Relaxed structures: Mg3F2Br4

Films of Mg3F2Br4 with (100) faces were cut to different thicknesses. Each has the bulk's composition, and bare surfaces. Indices refer to the conventional cell of the ordered crystal (I4/mmm). The in-plane lattice was held at the bulk's, and all atoms relaxed.

The (100) surface of Mg3F2Br4 (I4/mmm), 3.9 Å film, relaxed in PBEsol (Quantum ESPRESSO):
9
Lattice="7.7233 0 0 0 7.5667 0 0 0 16.6071" pbc="T T F"
Br 2.011 0 6.531
Br 5.712 0 6.531
Mg 0 0 8.304
Mg 3.862 0 8.304
F 0 2.013 8.304
Mg 0 3.783 8.304
F 0 5.553 8.304
Br 2.011 0 10.076
Br 5.712 0 10.076

The (100) surface of Mg3F2Br4 (I4/mmm), 7.7 Å film, relaxed in PBEsol (Quantum ESPRESSO):
18
Lattice="7.7233 0 0 0 7.5667 0 0 0 20.4648" pbc="T T F"
Br 2.033 0 6.29
Br 5.69 0 6.29
Mg 0 0 7.871
Mg 3.862 0 7.991
F 0 1.993 8.136
F 0 5.573 8.136
Mg 0 3.783 8.732
Br 2.061 0 9.899
Br 5.662 0 9.899
Br 1.8 3.783 10.566
Br 5.923 3.783 10.566
Mg 3.862 0 11.733
F 3.862 1.79 12.329
F 3.862 5.777 12.329
Mg 0 3.783 12.473
Mg 3.862 3.783 12.594
Br 1.829 3.783 14.175
Br 5.895 3.783 14.175

The (100) surface of Mg3F2Br4 (I4/mmm), 11.6 Å film, relaxed in PBEsol (Quantum ESPRESSO):
27
Lattice="7.7233 0 0 0 7.5667 0 0 0 24.3224" pbc="T T F"
Br 2.07 0 6.436
Br 5.654 0 6.436
Mg 0 0 7.974
F 0 1.986 8.089
F 0 5.581 8.089
Mg 3.862 0 8.197
Mg 0 3.783 8.53
Br 2.052 0 10.064
Br 5.671 0 10.064
Br 1.816 3.783 10.367
Br 5.908 3.783 10.367
Mg 3.862 0 12.161
F 3.862 1.911 12.161
Mg 0 3.783 12.161
Mg 3.862 3.783 12.161
F 3.862 5.656 12.161
Br 1.816 3.783 13.956
Br 5.908 3.783 13.956
Br 2.052 0 14.259
Br 5.671 0 14.259
Mg 0 3.783 15.792
Mg 3.862 0 16.125
F 0 1.986 16.234
F 0 5.581 16.234
Mg 0 0 16.349
Br 2.07 0 17.887
Br 5.654 0 17.887

The (100) surface of Mg3F2Br4 (I4/mmm), 15.4 Å film, relaxed in PBEsol (Quantum ESPRESSO):
36
Lattice="7.7233 0 0 0 7.5667 0 0 0 28.1801" pbc="T T F"
Br 2.044 0 6.325
Br 5.68 0 6.325
Mg 0 0 7.897
Mg 3.862 0 8.047
F 0 1.993 8.096
F 0 5.573 8.096
Mg 0 3.783 8.625
Br 2.065 0 9.937
Br 5.659 0 9.937
Br 1.789 3.783 10.482
Br 5.934 3.783 10.482
Mg 3.862 0 11.896
F 3.862 1.892 12.145
F 3.862 5.675 12.145
Mg 0 3.783 12.33
Mg 3.862 3.783 12.333
Br 2.029 0 14.094
Br 5.694 0 14.094
Br 1.833 3.783 14.086
Br 5.891 3.783 14.086
Mg 0 0 15.847
Mg 3.862 0 15.85
F 0 1.892 16.035
F 0 5.675 16.035
Mg 0 3.783 16.284
Br 2.073 0 17.698
Br 5.651 0 17.698
Br 1.797 3.783 18.243
Br 5.926 3.783 18.243
Mg 3.862 0 19.555
F 3.862 1.79 20.084
Mg 0 3.783 20.133
F 3.862 5.777 20.084
Mg 3.862 3.783 20.283
Br 1.818 3.783 21.855
Br 5.905 3.783 21.855
